Relaxed structures: Fm-3m Al(100) on Pm-3m BaSnO3(100)

2 cells of Al(100) on 1 of BaSnO3(100), with [010] along [010]; the film is strained by +3.7% and +3.7% in the plane and −3.5% along its normal. The learned potential PET-MAD placed the film on the substrate, for up to three pairs of terminations. DFT then relaxed up to 6 Å on each side of the interface, with the rest of the substrate held and the rest of the film rigid, and the same atoms of each slab alone.

The interface (Al12Ba5O15Sn5), relaxed in r2SCAN+rVV10:
37
Lattice="4.1233 0 0 0 4.1233 0 0 0 43.2" pbc="T T F"
O 2.059 2.06 6.52
Ba 0.001 4.122 6.644
O 0 2.06 8.58
Sn 2.061 2.059 8.559
O 2.062 4.122 8.58
O 2.061 2.062 10.629
Ba 4.121 4.12 10.658
O 2.062 0 12.693
O 0 2.062 12.693
Sn 2.062 2.062 12.693
Ba 0 0 14.754
O 2.062 2.062 14.754
O 2.062 0 16.816
O 0 2.062 16.816
Sn 2.062 2.062 16.816
Ba 0 0 18.877
O 2.062 2.062 18.877
Sn 2.063 2.063 20.942
O 2.063 0.001 21.028
O 0.001 2.063 21.028
Ba 0.002 0.003 22.991
O 2.064 2.064 23.079
Sn 2.066 2.066 25.096
O 2.068 0.004 25.24
O 0.004 2.068 25.24
Al 2.069 0.008 27.132
Al 0.007 2.069 27.132
Al 0.008 0.009 28.91
Al 2.07 2.07 28.976
Al 2.071 0.009 30.797
Al 0.009 2.071 30.797
Al 0.009 0.009 32.756
Al 2.071 2.071 32.756
Al 2.072 0.008 34.706
Al 0.01 2.07 34.706
Al 0.01 0.008 36.675
Al 2.071 2.069 36.675

The strained slab of Fm-3m Al(100) alone (Al12), relaxed in r2SCAN+rVV10:
12
Lattice="4.1233 0 0 0 4.1233 0 0 0 23.04" pbc="T T F"
Al 2.078 0.016 6.398
Al 0.016 2.078 6.398
Al 0.016 0.016 8.4
Al 2.078 2.078 8.4
Al 2.078 0.016 10.377
Al 0.016 2.078 10.377
Al 0.016 0.016 12.499
Al 2.077 2.078 12.499
Al 2.079 0.015 14.449
Al 0.017 2.077 14.449
Al 0.017 0.015 16.418
Al 2.078 2.076 16.418

The interface (Al12Ba5O15Sn5), relaxed in r2SCAN+rVV10:
37
Lattice="4.1233 0 0 0 4.1233 0 0 0 44.8" pbc="T T F"
Sn 2.06 2.06 6.82
O 4.122 2.059 6.801
O 2.064 4.122 6.801
O 2.062 2.061 8.846
Ba 4.122 4.12 8.792
O 0.001 2.061 10.902
Sn 2.062 2.06 10.908
O 2.064 4.122 10.903
Ba 0 0 12.962
O 2.062 2.062 12.962
O 2.062 0 15.024
O 0 2.062 15.024
Sn 2.062 2.062 15.024
Ba 0 0 17.086
O 2.062 2.062 17.086
O 2.062 0 19.147
O 0 2.062 19.147
Sn 2.062 2.062 19.147
Ba 0 0 21.146
O 2.063 2.062 21.235
O 2.069 0.001 23.347
O 0.003 2.063 23.347
Sn 2.064 2.063 23.289
Ba 0.002 0.002 25.186
O 2.05 2.063 25.5
Al 2.003 2.064 27.326
Al 3.506 0.004 28.473
Al 1.387 0.005 30.262
Al 3.439 2.066 30.253
Al 1.385 2.067 32.204
Al 3.476 0.005 32.278
Al 1.414 0.004 34.317
Al 3.475 2.066 34.317
Al 3.477 0.003 36.267
Al 1.415 2.065 36.267
Al 1.415 0.003 38.236
Al 3.476 2.064 38.236
